Relaxed structures from a DFT study of a free-standing (010) film of 5 cation layers cut from β (C2/m) Ga2O3; indexed on a 12.2 × 3.0 × 5.8 Å cell, bare

They can include metastable forms, forms that only their symmetry keeps from distorting, and reference structures, such as a clean host or a free molecule. Many lattices were held, and may come from another functional. Learned potentials proposed many of the starting structures, and made any amorphous part.

A film (20 Ga and 30 O atoms), relaxed in r2SCAN+rVV10:
50
Lattice="5.8131 0 0 2.8975 11.8942 0 0 0 21.6" pbc="T T F"
O 2.863 5.823 7.049
O 5.848 9.595 7.037
O 2.689 10.024 7.006
O 6.002 1.997 7.13
O 2.796 2.269 7.148
O 5.813 5.943 7.121
Ga 5.775 7.715 7.35
Ga 4.383 1.502 7.502
Ga 2.887 4.107 7.506
Ga 4.31 10.435 7.484
Ga 7.339 10.057 8.438
Ga 2.872 6.884 8.518
Ga 1.305 1.858 8.608
Ga 5.785 4.928 8.642
O 4.395 7.953 8.64
O 7.173 8.016 8.646
O 4.226 0.099 8.677
O 4.456 11.829 8.692
O 1.516 3.843 8.843
O 4.263 3.865 8.809
O 5.907 9.856 10.035
O 2.914 5.943 10.137
Ga 5.67 7.833 10.098
O 2.782 10.034 10.061
O 5.924 1.799 10.213
O 5.855 5.933 10.224
Ga 4.278 0.977 10.348
Ga 4.364 10.923 10.343
O 2.746 2.04 10.372
Ga 3.037 4.012 10.363
Ga 7.299 9.915 11.401
O 7.201 8.011 11.469
Ga 2.985 7.012 11.65
O 4.467 8.118 11.584
Ga 1.127 1.933 11.782
O 4.304 4.067 11.805
O 7.24 11.748 11.8
O 1.642 3.901 11.864
Ga 5.914 5.021 11.892
O 4.491 11.883 11.922
Ga 5.845 7.88 12.901
O 6.289 9.678 13.135
Ga 5.873 11.504 13.144
O 2.69 6.267 13.24
Ga 3.133 4.548 13.266
O 5.673 6.155 13.302
O 6.111 2.029 13.386
Ga 4.496 2.031 14.106
O 3.452 0.62 14.499
O 3.586 3.485 14.594

A film (20 Ga and 30 O atoms), relaxed in r2SCAN+rVV10:
50
Lattice="5.8131 0 0 2.8975 11.8942 0 0 0 21.6" pbc="T T F"
O 5.129 8.416 7.007
O 5.247 11.288 7.094
Ga 4.215 9.87 7.49
O 2.598 9.867 8.207
O 3.034 5.741 8.297
Ga 5.579 7.352 8.334
O 6.019 5.633 8.36
Ga 2.836 0.392 8.454
O 2.42 2.217 8.465
Ga 2.864 4.016 8.698
O 4.218 0.01 9.676
Ga 2.795 6.875 9.707
O 7.068 7.998 9.735
O 1.471 0.145 9.801
O 4.405 7.831 9.795
Ga 7.588 9.962 9.814
Ga 5.724 4.885 9.949
O 4.242 3.779 10.014
O 1.508 3.885 10.129
Ga 1.41 1.98 10.198
Ga 5.671 7.883 11.239
O 5.965 9.856 11.239
Ga 4.344 0.972 11.255
Ga 4.432 10.919 11.254
O 2.852 5.963 11.375
O 2.786 10.096 11.384
O 5.926 1.861 11.537
Ga 3.038 4.062 11.501
O 5.793 5.952 11.462
O 2.802 2.04 11.563
O 4.441 8.029 12.789
O 7.188 8.049 12.756
O 4.25 0.067 12.905
O 4.479 11.797 12.925
O 1.534 3.879 12.953
O 4.312 3.943 12.958
Ga 2.919 6.966 12.958
Ga 7.394 10.036 12.983
Ga 5.836 5.011 13.081
Ga 1.367 1.838 13.161
Ga 4.396 1.456 14.116
Ga 5.816 7.789 14.094
Ga 4.316 10.392 14.099
Ga 2.933 4.179 14.249
O 2.893 5.951 14.479
O 5.903 9.626 14.453
O 2.696 9.898 14.464
O 6.017 1.87 14.593
O 2.859 2.299 14.561
O 5.843 6.072 14.551

A film (20 Ga and 30 O atoms), relaxed in r2SCAN+rVV10:
50
Lattice="5.8131 0 0 2.8975 11.8942 0 0 0 22.1" pbc="T T F"
O 3.146 2.417 7.014
O 2.887 5.873 7.41
O 5.85 6.053 7.427
O 2.767 10.044 7.433
O 5.897 9.697 7.478
O 0.447 1.806 7.653
Ga 2.975 4.108 7.655
Ga 5.79 7.811 7.741
Ga 4.522 1.637 7.834
Ga 4.358 10.54 7.929
Ga 7.383 10.132 8.822
Ga 5.865 4.957 8.888
Ga 2.875 6.934 8.873
O 4.27 0.171 9.027
O 4.364 3.834 9.013
O 4.393 8.017 9.022
O 1.597 3.835 9.059
O 7.181 8.089 9.06
Ga 1.293 1.806 9.277
O 4.505 11.785 9.261
Ga 3.035 4.004 10.48
O 2.9 5.938 10.454
O 5.842 5.952 10.483
Ga 5.651 7.846 10.48
O 2.786 2.033 10.563
O 5.836 9.835 10.589
O 2.678 10.119 10.565
Ga 4.283 0.937 10.748
O 5.968 1.693 10.828
Ga 4.304 10.903 10.881
O 4.252 4.018 11.947
O 7.225 7.953 11.919
Ga 7.226 9.899 11.901
O 1.502 3.902 11.964
O 4.435 7.976 12.002
Ga 5.803 4.992 12.111
Ga 2.949 6.863 12.065
O 7.045 11.801 12.329
Ga 1.188 1.965 12.455
O 4.312 11.802 12.527
Ga 2.918 4.204 13.275
Ga 5.822 7.729 13.275
O 2.762 2.41 13.644
O 2.863 5.949 13.625
O 5.816 5.996 13.634
O 6.214 9.525 13.591
Ga 5.62 11.263 13.717
O 5.82 2.249 13.823
Ga 4.3 1.445 14.088
O 3.53 0.164 15.086

A film (20 Ga and 30 O atoms), relaxed in r2SCAN+rVV10:
50
Lattice="5.8131 0 0 2.8975 11.8942 0 0 0 23" pbc="T T F"
O 5.085 7.937 6.978
Ga 4.66 9.351 8.017
O 3.084 10.151 8.039
Ga 4.95 6.54 8.075
O 2.905 2.186 8.214
O 6.029 10.621 8.421
O 6.151 5.306 8.538
O 3.271 5.565 8.583
Ga 3.078 0.552 8.984
Ga 3.061 3.756 9.056
Ga 7.603 9.885 9.247
O 4.421 7.786 9.594
O 7.176 8.023 9.728
Ga 2.766 6.858 9.873
O 4.542 0.452 10.099
Ga 5.871 4.726 10.209
O 1.708 0.495 10.342
O 1.62 3.681 10.431
O 4.326 3.74 10.508
O 2.871 9.976 10.873
O 5.911 9.842 11.04
Ga 5.678 7.872 11.052
Ga 1.453 2.039 11.287
Ga 4.399 10.836 11.352
O 5.961 6.028 11.523
O 2.998 6.116 11.552
Ga 4.321 1.188 11.718
Ga 3.213 4.232 12.06
Ga 7.412 10.031 12.164
O 2.97 2.255 12.321
O 5.879 1.899 12.462
O 4.665 8.232 12.671
O 7.357 8.365 12.879
Ga 3.089 7.322 13.015
O 7.029 11.618 12.971
O 4.103 11.302 13.147
Ga 6.04 5.327 13.325
O 1.827 4.409 13.399
O 4.455 4.381 13.473
Ga 0.439 0.935 14.049
Ga 5.865 8.159 14.202
Ga 5.676 11.286 14.275
O 6.135 6.482 14.692
O 3.23 6.787 14.715
Ga 3.091 5.018 14.77
O 2.102 0.986 14.974
O 5.94 9.73 15.059
O 4.907 1.131 15.207
Ga 3.487 2.191 15.292
O 3.111 3.733 16.022
